Relaxed structures from a DFT study of an O vacancy near the interface of amorphous HfO2 on amorphous InGaZnO4

They can include metastable forms and reference structures, such as a clean host or a free molecule. Learned potentials proposed many of the starting structures, and made any amorphous part.

A periodic cell (Ga20Hf40In20O159Zn20), relaxed in r2SCAN:
259
Lattice="11 0 0 0 11 0 0 0 26.3517" pbc="T T T"
O 7.915 1.077 0.052
O 6.061 8.402 0.119
In 1.721 9.327 0.264
O 5.223 0.092 0.45
O 4.379 5.697 0.419
Ga 0.844 4.351 0.705
O 3.441 8.27 0.657
O 10.351 5.582 0.828
In 9.596 2.108 0.931
Zn 5.245 2.032 0.994
O 0.195 7.951 1.162
O 7.642 9.801 1.534
Zn 6.949 7.451 1.594
O 7.17 5.404 1.673
In 4.894 9.566 1.804
In 1.89 1.06 1.879
In 9.694 9.527 1.913
O 0.755 10.292 1.892
O 0.724 2.831 1.957
O 1.818 5.384 1.992
Zn 7.29 0.615 2.086
O 3.655 2.194 2.181
Ga 8.997 5.5 2.179
In 3.635 6.597 2.165
O 8.744 7.424 2.325
O 6.613 2.416 2.361
Ga 0.667 6.806 2.547
O 9.224 3.663 2.612
O 9.268 0.864 2.71
O 3.25 10.518 2.729
O 5.327 7.736 2.794
Zn 2.97 3.815 2.891
Zn 6.21 4.194 2.926
O 2.023 7.857 3.162
O 5.862 10.857 3.409
O 4.53 4.905 3.489
O 10.446 5.918 3.635
Ga 1.778 9.672 3.585
Zn 4.26 0.981 3.695
In 0.075 3.821 3.777
Zn 8.236 2.402 3.87
O 10.22 9.237 3.971
O 1.232 0.591 4.132
O 1.963 3.958 4.556
O 7.556 5.902 4.568
In 9.048 7.532 4.553
In 10.239 0.254 4.694
In 5.69 7.073 4.758
Ga 6.849 10.301 4.829
O 6.823 3.142 5.045
O 3.597 6.731 5.048
O 7.198 8.553 4.995
O 10.113 2.598 5.156
O 8.224 0.538 5.281
O 2.455 9.584 5.348
O 3.757 1.795 5.384
In 3.571 4.706 5.613
Ga 7.191 4.703 5.918
Zn 5.49 2.051 6.032
In 2.08 0.584 6.129
Ga 2.939 8.023 6.137
O 6.004 0.014 6.325
O 5.537 5.418 6.391
O 9.742 7.436 6.529
O 0.092 10.623 6.654
O 4.735 8.373 6.757
Ga 10.552 3.053 6.892
Ga 7.794 0.879 7.106
Zn 0.092 8.711 7.285
O 8.227 4.753 7.435
O 10.981 4.764 7.362
O 1.72 7.473 7.366
O 0.984 1.983 7.506
Ga 4.951 10.032 7.467
Ga 9.585 6.019 7.644
O 6.473 2.114 7.732
O 3.068 4.397 7.657
Zn 5.569 6.881 7.719
O 9.189 2.135 7.81
O 3.317 10.87 7.78
Zn 1.587 5.685 8.086
O 8.569 10.588 8.147
In 10.485 0.479 8.584
O 7.204 7.177 8.684
Zn 2.12 2.8 8.776
In 7.692 3.34 8.991
O 5.867 10.284 9.04
O 4.445 6.424 9.223
In 7.703 9.08 9.23
Zn 5.35 1.287 9.252
Ga 4.208 4.569 9.271
O 10.136 6.505 9.36
O 3.957 2.718 9.492
Ga 2.754 10.363 9.467
Ga 10.921 8.392 9.751
O 1.111 10.917 9.84
O 6.063 4.494 9.987
O 3.621 8.825 9.973
O 2.276 5.401 10.058
O 9.816 1.178 10.547
O 6.76 1.861 10.467
Ga 3.035 7.119 10.499
O 4.029 0.298 10.562
In 6.292 6.585 10.572
O 9.328 9.06 10.617
O 1.452 2.691 10.703
O 8.73 3.921 10.724
Ga 9.521 5.618 10.82
O 1.312 7.909 11.005
Ga 4.967 9.669 11.002
O 6.555 8.717 11.065
In 8.082 0.58 11.404
Zn 0.379 0.496 11.547
In 3.311 1.986 11.493
Ga 1.641 4.359 11.549
Zn 6.734 3.416 11.741
O 8.132 6.434 11.68
O 4.462 6.807 11.823
O 10.909 5.015 11.872
O 3.512 4.011 12.007
In 9.745 3.097 12.446
In 8.712 8.454 12.548
O 0.116 9.864 12.622
O 4.628 9.752 12.817
O 7.841 2.132 12.946
Ga 4.403 5.322 12.875
Ga 1.015 8.256 12.878
O 6.134 4.602 13.14
O 7.901 10.465 13.095
O 2.714 1.039 13.234
O 10.829 1.528 13.21
O 10.421 7.349 13.337
O 2.02 6.646 13.39
O 1.29 3.865 13.512
Zn 5.796 8.545 13.621
Zn 7.775 5.819 13.708
O 7.386 7.689 13.924
O 9.398 4.534 13.983
Hf 0.247 5.628 14.099
Zn 3.328 10.327 14.107
Zn 10.333 10.699 14.075
Hf 1.492 2.105 14.439
O 1.915 8.877 14.616
Hf 7.431 0.943 14.673
O 4.229 5.519 14.711
O 5.672 2.254 15.082
Hf 2.995 7.154 15.214
O 4.734 8.232 15.291
Hf 5.651 4.24 15.38
O 9.003 10.882 15.435
O 0.716 0.313 15.512
O 7.341 5.187 15.634
O 8.48 2.349 15.733
O 2.929 2.624 15.824
O 1.66 5.654 15.791
O 6.093 10.817 15.758
O 0.161 2.806 15.89
O 10.213 5.995 15.874
O 3.354 10.741 16.025
Hf 9.174 4.272 16.172
Hf 4.536 1.26 16.531
Hf 10.057 1.187 16.593
Hf 1.34 9.733 16.703
Hf 5.837 9.027 16.801
O 7.511 8.031 16.942
O 2.403 7.868 17.081
O 10.811 8.263 17.095
O 5.394 4.294 17.323
Hf 1.781 3.359 17.447
Hf 0.595 6.405 17.402
O 10.882 4.328 17.631
O 10.502 10.606 17.819
O 8.3 4.633 17.944
O 5.072 7.409 17.907
O 5.869 1.479 18.04
Hf 6.756 6.113 18.147
Hf 9.054 8.761 18.128
O 9.334 1.981 18.301
O 3.481 2.288 18.255
O 2.27 10.27 18.333
O 2.11 5.156 18.521
O 5.102 9.933 18.528
O 1.034 1.961 18.592
O 7.963 10.398 18.556
Hf 3.547 8.505 19.014
Hf 5.23 3.227 19.145
O 8.124 7.195 19.201
Hf 9.83 3.785 19.29
O 10.594 6.143 19.29
Hf 9.679 0.417 19.642
Hf 6.321 0.263 19.75
Hf 2.562 0.851 19.676
O 5.841 5.308 19.693
O 1.674 7.787 19.672
O 9.99 8.955 19.961
O 6.851 2.52 20.167
Hf 1.388 5.777 20.346
O 4.564 1.279 20.367
O 8.635 4.787 20.516
O 0.528 0.177 20.598
O 2.997 9.938 20.609
O 9.708 2.208 20.746
O 0.431 4.041 20.696
O 4.272 7.61 20.652
O 4.167 3.836 20.774
O 8.118 0.176 20.923
Hf 9.265 6.692 20.901
Hf 0.8 9.132 21.037
O 2.27 2.009 21.37
O 5.993 9.931 21.444
Hf 4.679 5.727 21.579
Hf 7.553 3.556 21.741
O 0.168 7.027 21.731
Hf 0.381 2.255 21.875
O 7.928 7.836 21.863
O 2.552 5.937 21.962
Hf 4.133 2.344 22.31
O 6.517 5.214 22.274
Hf 4.19 9.236 22.252
Hf 7.906 9.784 22.398
O 2.086 8.691 22.6
O 10.093 9.553 22.566
O 4.034 0.24 22.835
O 8.955 5.621 22.839
O 6.173 2.439 22.873
O 5.088 7.393 23.078
O 8.755 2.873 23.23
O 4.152 4.296 23.194
O 0.606 0.824 23.446
Hf 1.538 6.958 23.436
O 0.43 3.415 23.514
Hf 7.257 6.73 23.558
O 8.533 0.114 24.013
O 7.242 8.775 24.114
O 3.266 2.139 24.294
Hf 9.691 4.431 24.339
Hf 10.414 10.409 24.377
O 3.989 9.28 24.497
O 6.139 0.32 24.555
Hf 7.344 1.996 24.56
O 0.102 6.028 24.584
O 2.96 6.341 24.687
Hf 4.142 0.254 24.865
O 5.896 5.855 24.876
O 0.629 8.631 24.901
Hf 1.203 2.065 24.994
Hf 3.982 4.343 25.16
O 8.502 6.396 25.229
Hf 4.587 7.425 25.297
O 8.193 3.657 25.533
O 5.549 3.073 25.727
Hf 7.284 10.036 25.792
O 10.831 0.779 25.932
O 10.717 3.315 25.909
Hf 10.167 7.28 25.864
O 9.308 9.254 25.906
O 2.234 3.707 26.002
O 2.399 0.39 26.108
Zn 6.787 4.793 26.244

A periodic cell (Ga20Hf40In20O159Zn20, charge +1, net moment 1 μB), relaxed in r2SCAN:
259
Lattice="11 0 0 0 11 0 0 0 26.3517" pbc="T T T"
O 7.893 1.061 0.069
O 6.042 8.407 0.119
In 1.708 9.327 0.246
O 4.379 5.696 0.419
O 5.19 0.094 0.483
Ga 0.849 4.328 0.714
O 3.425 8.275 0.655
In 9.573 2.116 0.908
O 10.369 5.589 0.856
Zn 5.218 2.033 0.995
O 0.192 7.951 1.151
O 7.63 9.784 1.545
Zn 6.934 7.459 1.585
O 7.165 5.411 1.657
In 4.848 9.561 1.824
In 1.884 1.04 1.907
In 9.682 9.513 1.887
O 0.736 10.282 1.89
O 0.713 2.811 1.97
O 1.818 5.346 2.007
Zn 7.249 0.596 2.083
In 3.608 6.598 2.136
O 3.643 2.175 2.216
Ga 8.987 5.494 2.18
O 8.735 7.426 2.319
O 6.576 2.413 2.385
Ga 0.644 6.769 2.515
O 9.213 3.66 2.606
O 9.228 0.881 2.7
O 5.306 7.723 2.792
O 3.212 10.458 2.837
Zn 2.963 3.808 2.916
Zn 6.173 4.217 2.872
O 2.006 7.81 3.152
O 5.841 10.841 3.434
O 4.523 4.926 3.509
O 10.429 5.913 3.64
Ga 1.664 9.609 3.582
Zn 4.244 0.96 3.713
Zn 8.158 2.438 3.813
In 0.07 3.821 3.778
O 10.249 9.243 3.97
O 1.208 0.578 4.127
In 9.01 7.543 4.515
In 10.171 0.327 4.613
O 1.959 3.935 4.591
O 7.567 5.894 4.551
In 5.673 7.016 4.728
Ga 6.792 10.281 4.878
O 7.158 8.531 5.025
O 6.834 3.156 5.077
O 3.583 6.706 5.128
O 10.143 2.612 5.186
O 8.163 0.535 5.276
O 3.732 1.747 5.416
O 2.049 9.395 5.461
In 3.586 4.666 5.637
Ga 7.227 4.721 5.932
Zn 5.471 2.086 6.016
In 2.002 0.6 6.102
Ga 2.94 7.972 6.232
O 5.962 0.019 6.392
O 5.563 5.427 6.405
O 9.832 7.49 6.466
Zn 0.304 8.77 6.617
O 10.942 10.699 6.561
O 4.687 8.422 6.817
Ga 10.572 3.065 6.921
Ga 7.764 0.926 7.08
O 0.018 4.766 7.445
O 8.296 4.851 7.436
O 1.683 7.484 7.484
Ga 4.842 10.094 7.519
O 0.964 1.936 7.596
Ga 9.689 6.097 7.615
O 6.479 2.199 7.709
O 3.101 4.31 7.701
Zn 5.565 6.902 7.717
O 3.138 10.792 7.745
O 9.168 2.154 7.786
Zn 1.647 5.654 8.141
O 8.443 10.626 8.2
In 10.411 0.441 8.494
O 7.192 7.225 8.69
Zn 2.19 2.712 8.808
In 7.755 3.4 8.974
Zn 5.45 1.353 9.21
O 4.486 6.327 9.231
O 0.689 9.81 9.158
O 5.673 10.4 9.159
Ga 4.275 4.492 9.281
O 10.257 6.7 9.343
In 7.588 9.131 9.289
Ga 2.495 10.046 9.333
O 4.025 2.631 9.547
O 3.617 8.668 9.832
O 6.121 4.452 10.035
O 2.3 5.301 10.095
Ga 10.941 8.376 10.103
O 6.876 1.84 10.435
O 10.055 1.062 10.458
Ga 3.082 7.011 10.519
O 3.405 0.08 10.588
O 8.939 3.935 10.612
In 6.317 6.569 10.58
O 9.298 9.052 10.629
O 1.523 2.521 10.79
Ga 9.62 5.661 10.764
Ga 4.8 9.699 10.91
O 1.399 7.851 11.104
O 6.442 8.716 11.052
In 8.267 0.591 11.339
Zn 0.608 0.78 11.597
In 3.469 1.902 11.551
Ga 1.665 4.263 11.606
O 8.199 6.43 11.631
Zn 6.667 3.334 11.754
O 10.976 5.088 11.873
O 4.481 6.778 11.854
O 3.546 3.962 12.031
In 9.714 3.219 12.506
O 0.4 10.045 12.513
In 8.665 8.421 12.575
O 4.61 9.84 12.75
O 7.873 2.132 12.897
Ga 4.42 5.287 12.905
Ga 1.108 8.371 12.96
O 6.156 4.577 13.141
O 8.154 10.481 13.053
O 10.803 1.639 13.234
O 2.746 1.097 13.305
O 10.47 7.499 13.346
O 1.295 3.921 13.539
O 2.048 6.713 13.461
Zn 5.684 8.501 13.494
Zn 7.746 5.808 13.72
O 7.277 7.655 13.86
Zn 10.32 10.755 13.924
O 9.404 4.636 13.994
Hf 0.284 5.713 14.116
Zn 3.354 10.368 14.128
Hf 1.504 2.147 14.488
Hf 7.473 0.965 14.666
O 4.255 5.528 14.732
O 1.944 8.924 14.668
O 5.701 2.27 15.074
O 4.739 8.279 15.24
Hf 3.031 7.168 15.262
Hf 5.673 4.247 15.408
O 9.049 10.909 15.398
O 0.734 0.353 15.492
O 8.495 2.383 15.706
O 7.352 5.21 15.656
O 6.141 10.84 15.735
O 2.944 2.672 15.845
O 1.673 5.674 15.818
O 0.162 2.848 15.912
O 10.235 6.038 15.883
O 3.398 10.769 16.043
Hf 9.209 4.306 16.195
Hf 4.561 1.293 16.537
Hf 10.075 1.203 16.576
Hf 1.338 9.771 16.708
Hf 5.849 9.049 16.77
O 7.525 8.064 16.922
O 2.413 7.896 17.104
O 10.825 8.291 17.102
O 5.401 4.286 17.337
Hf 0.615 6.442 17.433
Hf 1.799 3.396 17.478
O 10.899 4.367 17.647
O 10.53 10.637 17.807
O 8.316 4.652 17.947
O 5.077 7.411 17.857
O 5.884 1.483 18.045
Hf 6.759 6.129 18.148
Hf 9.06 8.777 18.125
O 9.351 2.003 18.287
O 3.496 2.3 18.263
O 2.284 10.296 18.333
O 2.129 5.184 18.544
O 5.131 9.926 18.521
O 7.987 10.425 18.545
O 1.048 2.003 18.623
Hf 3.557 8.52 19.008
Hf 5.242 3.231 19.162
O 8.126 7.214 19.195
Hf 9.842 3.795 19.298
O 10.596 6.165 19.301
Hf 9.686 0.434 19.634
Hf 2.574 0.867 19.679
O 5.845 5.32 19.691
O 1.674 7.8 19.67
Hf 6.331 0.262 19.75
O 9.997 8.98 19.953
O 6.864 2.524 20.175
O 4.577 1.285 20.371
Hf 1.39 5.793 20.366
O 8.636 4.793 20.517
O 0.534 0.191 20.6
O 4.278 7.612 20.64
O 3.008 9.945 20.605
O 9.712 2.217 20.746
O 0.435 4.055 20.708
O 4.177 3.841 20.783
O 8.126 0.176 20.919
Hf 9.265 6.697 20.901
Hf 0.802 9.146 21.033
O 2.281 2.016 21.38
O 5.997 9.934 21.443
Hf 4.681 5.734 21.579
Hf 7.56 3.561 21.748
O 0.166 7.038 21.738
Hf 0.389 2.254 21.874
O 7.925 7.835 21.861
O 2.558 5.951 21.974
Hf 4.189 9.242 22.248
Hf 4.139 2.345 22.319
O 6.516 5.216 22.276
Hf 7.906 9.785 22.393
O 2.086 8.702 22.596
O 10.085 9.56 22.563
O 4.039 0.24 22.841
O 8.954 5.619 22.844
O 6.179 2.437 22.884
O 5.085 7.397 23.078
O 8.754 2.872 23.238
O 4.151 4.295 23.201
O 0.607 0.82 23.448
Hf 1.536 6.972 23.442
O 0.431 3.409 23.519
Hf 7.258 6.728 23.557
O 8.521 0.118 24.017
O 7.248 8.771 24.117
O 3.264 2.131 24.302
Hf 9.696 4.42 24.336
Hf 10.405 10.414 24.371
O 3.975 9.277 24.498
O 6.126 0.313 24.581
Hf 7.341 1.984 24.564
O 0.1 6.024 24.584
O 2.953 6.344 24.696
Hf 4.132 0.248 24.872
O 5.895 5.856 24.873
O 0.617 8.63 24.89
Hf 1.203 2.061 24.998
Hf 3.979 4.341 25.164
O 8.498 6.374 25.241
Hf 4.583 7.426 25.287
O 8.212 3.628 25.558
O 5.549 3.076 25.739
Hf 7.275 10.023 25.797
O 10.817 0.781 25.93
O 10.724 3.32 25.913
Hf 10.162 7.272 25.858
O 9.303 9.249 25.911
O 2.242 3.692 26.014
O 2.39 0.384 26.128
Zn 6.804 4.793 26.222

A periodic cell (Ga20Hf40In20O159Zn20), relaxed in r2SCAN:
259
Lattice="11 0 0 0 11 0 0 0 26.3517" pbc="T T T"
O 7.89 1.068 0.063
O 6.048 8.413 0.118
In 1.709 9.329 0.245
O 4.367 5.723 0.441
O 5.185 0.093 0.479
Ga 0.858 4.342 0.707
O 3.428 8.285 0.673
In 9.558 2.139 0.914
O 10.387 5.622 0.885
Zn 5.238 2.034 0.995
O 0.18 7.992 1.131
O 7.633 9.802 1.542
Zn 6.956 7.489 1.592
O 7.175 5.431 1.675
In 4.835 9.577 1.832
In 1.888 1.047 1.912
In 9.686 9.564 1.889
O 0.732 10.311 1.879
O 0.734 2.826 1.967
O 1.829 5.359 1.99
Zn 7.262 0.61 2.092
O 3.658 2.157 2.204
Ga 8.988 5.521 2.215
In 3.624 6.607 2.207
O 8.764 7.465 2.312
O 6.62 2.431 2.353
Ga 0.635 6.771 2.461
O 9.23 3.678 2.607
O 9.239 0.887 2.717
O 5.341 7.754 2.794
Zn 2.957 3.789 2.882
Zn 6.199 4.214 2.902
O 3.194 10.46 2.856
O 1.972 7.832 3.112
O 5.849 10.865 3.428
O 4.513 4.881 3.469
O 10.445 5.935 3.637
Ga 1.607 9.62 3.58
Zn 4.236 0.954 3.727
Zn 8.19 2.456 3.841
In 0.093 3.844 3.772
O 10.301 9.3 3.972
O 1.201 0.615 4.154
O 7.629 5.964 4.507
In 9.08 7.588 4.509
O 1.981 3.97 4.566
In 10.192 0.359 4.686
In 5.748 7.162 4.761
O 3.625 6.781 4.949
Ga 6.816 10.36 4.886
O 6.8 3.232 5.022
O 7.257 8.625 5.002
O 10.131 2.649 5.168
O 8.188 0.603 5.318
O 3.749 1.748 5.412
O 1.999 9.399 5.432
In 3.63 4.761 5.556
Ga 7.248 4.79 5.873
Zn 5.47 2.114 6.05
In 2.024 0.643 6.128
Ga 2.967 7.993 6.112
O 5.619 5.571 6.315
O 5.948 0.058 6.366
O 9.864 7.533 6.464
O 4.731 8.433 6.686
Zn 0.338 8.792 6.706
O 10.99 10.731 6.698
Ga 10.623 3.114 6.893
Ga 7.787 0.969 7.142
O 0.055 4.833 7.341
O 8.311 4.89 7.376
O 1.793 7.485 7.432
O 1.041 2.065 7.499
Ga 4.832 10.091 7.489
O 3.252 4.52 7.58
Ga 9.713 6.116 7.586
O 6.489 2.23 7.695
Zn 5.534 6.936 7.726
O 3.078 10.627 7.706
O 9.229 2.219 7.799
Zn 1.704 5.622 8.09
O 8.517 10.701 8.252
In 10.456 0.574 8.637
O 7.188 7.26 8.663
In 7.753 3.49 8.921
O 5.747 10.354 9.033
Zn 2.081 2.181 9.097
Ga 2.065 9.719 9.064
Ga 4.151 4.546 9.267
O 4.452 6.482 9.25
O 10.259 6.647 9.307
In 7.616 9.163 9.26
Zn 5.463 1.352 9.367
O 3.929 2.643 9.521
O 1.374 0.32 9.716
Ga 0.028 8.382 9.851
O 6.037 4.518 9.971
O 3.484 8.944 10.01
O 2.385 5.323 10.094
O 7.043 2.018 10.298
In 6.308 6.613 10.547
Ga 3.105 7.129 10.55
O 9.375 9.046 10.544
O 9.915 1.199 10.604
O 8.882 4.031 10.614
Ga 9.64 5.715 10.785
O 1.516 2.59 10.983
Ga 4.852 9.779 11.033
O 1.343 7.761 11.1
O 6.476 8.777 11.059
O 4.94 0.611 11.196
In 8.104 0.638 11.361
Zn 0.581 0.646 11.553
Ga 1.715 4.331 11.63
O 8.187 6.481 11.599
In 3.493 1.934 11.651
Zn 6.742 3.43 11.685
O 10.989 5.072 11.867
O 4.524 6.774 11.853
O 3.561 3.971 12.111
In 9.753 3.144 12.39
In 8.657 8.454 12.502
O 0.322 9.964 12.566
O 4.277 9.425 12.781
O 7.827 2.159 12.905
Ga 4.468 5.299 12.908
Ga 1.055 8.298 12.934
O 8.035 10.482 13.025
O 6.197 4.592 13.137
O 2.65 0.991 13.293
O 10.777 1.586 13.255
O 10.414 7.429 13.332
O 2.032 6.672 13.457
Zn 5.61 8.345 13.51
O 1.286 3.908 13.574
Zn 7.802 5.822 13.708
O 7.289 7.665 13.834
O 9.405 4.563 13.956
Zn 10.304 10.722 13.953
Hf 0.252 5.67 14.104
Zn 3.276 10.295 14.143
Hf 1.448 2.113 14.456
Hf 7.428 0.959 14.637
O 4.268 5.514 14.737
O 1.852 8.847 14.729
O 5.656 2.256 15.064
Hf 2.995 7.134 15.27
O 4.727 8.212 15.315
Hf 5.691 4.235 15.391
O 8.998 10.881 15.375
O 0.695 0.312 15.522
O 7.367 5.2 15.649
O 8.447 2.352 15.718
O 6.101 10.826 15.729
O 2.899 2.605 15.843
O 1.665 5.634 15.833
O 0.122 2.802 15.922
O 10.219 5.998 15.878
O 3.365 10.721 16.049
Hf 9.196 4.265 16.178
Hf 4.524 1.26 16.521
Hf 10.027 1.161 16.566
Hf 1.311 9.727 16.71
Hf 5.84 9.036 16.78
O 7.513 8.035 16.928
O 2.399 7.851 17.136
O 10.799 8.252 17.12
O 5.409 4.288 17.329
Hf 0.597 6.404 17.429
Hf 1.772 3.357 17.464
O 10.884 4.338 17.648
O 10.483 10.6 17.814
O 8.312 4.623 17.948
O 5.084 7.406 17.912
O 5.854 1.473 18.035
Hf 6.746 6.108 18.146
Hf 9.041 8.751 18.133
O 9.335 1.979 18.289
O 3.475 2.288 18.262
O 2.256 10.267 18.344
O 5.1 9.924 18.525
O 7.954 10.397 18.549
O 1.031 1.977 18.636
O 2.111 5.147 18.552
Hf 3.542 8.501 19.011
Hf 5.219 3.219 19.147
O 8.116 7.186 19.201
Hf 9.822 3.78 19.295
O 10.587 6.136 19.311
Hf 9.668 0.418 19.633
Hf 6.308 0.252 19.741
Hf 2.556 0.847 19.675
O 5.838 5.296 19.698
O 1.665 7.779 19.691
O 9.978 8.945 19.969
O 6.842 2.51 20.163
O 4.557 1.274 20.371
Hf 1.379 5.769 20.365
O 8.633 4.782 20.535
O 0.512 0.173 20.605
O 2.991 9.93 20.615
O 9.694 2.2 20.747
O 0.419 4.036 20.718
O 4.263 7.599 20.657
O 4.165 3.83 20.787
O 8.105 0.168 20.915
Hf 9.255 6.694 20.908
Hf 0.794 9.127 21.036
O 2.265 1.999 21.38
O 5.98 9.926 21.443
Hf 4.67 5.722 21.584
Hf 7.529 3.55 21.734
O 0.156 7.028 21.748
Hf 0.374 2.241 21.868
O 7.903 7.832 21.861
O 2.545 5.933 21.981
Hf 4.12 2.334 22.317
O 6.506 5.211 22.285
Hf 4.178 9.228 22.253
Hf 7.892 9.782 22.39
O 2.075 8.69 22.604
O 10.066 9.555 22.57
O 4.028 0.229 22.842
O 6.159 2.426 22.878
O 8.947 5.644 22.86
O 5.08 7.391 23.09
O 8.726 2.887 23.232
O 4.144 4.288 23.209
Hf 1.527 6.961 23.444
O 0.6 0.818 23.452
O 0.408 3.401 23.518
Hf 7.239 6.733 23.562
O 8.507 0.129 24.008
O 7.239 8.776 24.117
O 3.248 2.119 24.297
Hf 9.685 4.423 24.329
Hf 10.389 10.419 24.37
O 3.958 9.273 24.51
O 6.114 0.32 24.581
Hf 7.324 1.993 24.564
O 0.088 6.027 24.596
O 2.946 6.344 24.702
Hf 4.118 0.246 24.872
O 5.879 5.849 24.887
O 0.605 8.637 24.888
Hf 1.192 2.067 24.999
Hf 3.989 4.356 25.174
O 8.478 6.379 25.26
Hf 4.571 7.427 25.318
O 8.212 3.63 25.564
O 5.551 3.079 25.736
Hf 7.264 10.033 25.797
O 10.797 0.801 25.928
O 10.72 3.344 25.921
Hf 10.146 7.287 25.858
O 9.289 9.264 25.902
O 2.247 3.694 26.007
O 2.378 0.386 26.127
Zn 6.824 4.816 26.237
